Relaxed point defects in Mo2C (Pbcn)

Each is one defect in a periodic cell, named by the atoms that it adds and removes. Nearby atoms may have rearranged, and its site needn't be the most stable one. Unless it was free, the lattice is the bulk crystal's, which may come from another functional.

Cu in place of one Mo atom (C16CuMo31), relaxed in r2SCAN:
48
Lattice="-4.7212 6.0534 5.2114 -4.7212 6.0534 -5.2114 -4.7212 -6.0534 -5.2114" pbc="T T T"
Mo -8.267 -0.742 -7.411
Mo -8.252 2.328 -7.396
C -7.094 0.758 -6.532
C -9.455 3.794 -6.495
Mo -5.945 5.265 -5.66
Mo -5.919 -3.755 -5.581
Mo -5.886 -0.743 -5.628
Mo -10.652 2.298 -5.625
Mo -5.922 2.287 -5.629
Mo -10.632 5.33 -5.633
Mo -8.285 0.745 -4.803
Mo -8.23 3.764 -4.788
C -4.674 -3.801 -3.918
C -7.078 -0.739 -3.905
C -9.451 2.278 -3.913
C -4.711 2.29 -3.909
C -11.807 5.335 -3.899
C -7.072 5.324 -3.902
Mo -5.928 -2.29 -2.999
Mo -5.871 0.73 -3.029
Mo -10.638 3.741 -3.008
Mo -5.919 3.766 -3.027
Mo -10.562 6.729 -2.999
Mo -5.845 6.795 -3.018
Mo -8.279 -0.698 -2.19
Mo -3.56 -0.734 -2.187
Mo -8.209 2.311 -2.23
Mo -3.513 2.286 -2.187
Mo -8.294 5.328 -2.189
Mo -8.235 8.347 -2.195
C -7.118 0.774 -1.295
C -2.344 0.753 -1.291
C -9.432 3.755 -1.299
C -4.726 3.765 -1.3
C -7.058 6.803 -1.315
C -9.421 9.829 -1.308
Mo -5.923 2.275 -0.453
Mo -5.877 5.313 -0.409
Cu -8.382 0.658 0.383
Mo -3.564 0.747 0.415
Mo -8.255 3.773 0.425
Mo -3.514 3.769 0.422
Mo -8.277 6.803 0.417
Mo -8.222 9.829 0.416
C -4.746 2.262 1.301
C -7.08 5.312 1.311
Mo -5.927 3.75 2.192
Mo -5.877 6.787 2.199

Cu in place of one C atom (C15CuMo32), relaxed in r2SCAN:
48
Lattice="-4.7212 6.0534 5.2114 -4.7212 6.0534 -5.2114 -4.7212 -6.0534 -5.2114" pbc="T T T"
Mo -8.274 -0.724 -7.398
Mo -8.106 2.325 -7.214
C -7.029 0.703 -6.484
C -9.432 3.778 -6.471
Mo -6.047 -3.729 -5.811
Mo -5.866 -0.768 -5.608
Mo -10.629 2.279 -5.613
Mo -5.888 2.278 -5.616
Mo -10.561 5.35 -5.602
Mo -5.88 5.329 -5.626
Mo -8.279 0.73 -4.783
Mo -8.239 3.765 -4.761
Cu -4.716 -3.618 -3.906
C -7.093 -0.737 -3.913
C -9.437 2.273 -3.907
C -4.716 2.293 -3.907
C -11.79 5.319 -3.9
C -7.085 5.318 -3.914
Mo -10.636 3.765 -3.053
Mo -5.878 0.734 -3.022
Mo -5.925 3.753 -3.014
Mo -10.572 6.781 -3.001
Mo -5.864 6.643 -2.943
Mo -6.117 -2.183 -2.793
Mo -3.567 -0.767 -2.205
Mo -8.322 -0.718 -2.184
Mo -8.245 2.28 -2.201
Mo -3.544 2.279 -2.197
Mo -8.314 5.35 -2.212
Mo -8.224 8.363 -2.178
C -2.403 0.703 -1.33
C -7.067 0.758 -1.307
C -9.443 3.778 -1.342
C -4.699 3.78 -1.314
C -7.087 6.811 -1.295
C -9.454 9.833 -1.288
Mo -5.929 2.309 -0.424
Mo -5.831 5.335 -0.418
Mo -8.037 3.87 0.192
Mo -8.29 0.59 0.341
Mo -3.582 0.728 0.399
Mo -3.505 3.756 0.403
Mo -8.275 6.787 0.42
Mo -8.228 9.807 0.412
C -4.716 2.282 1.305
C -7.061 5.316 1.311
Mo -5.927 3.756 2.206
Mo -5.875 6.783 2.18
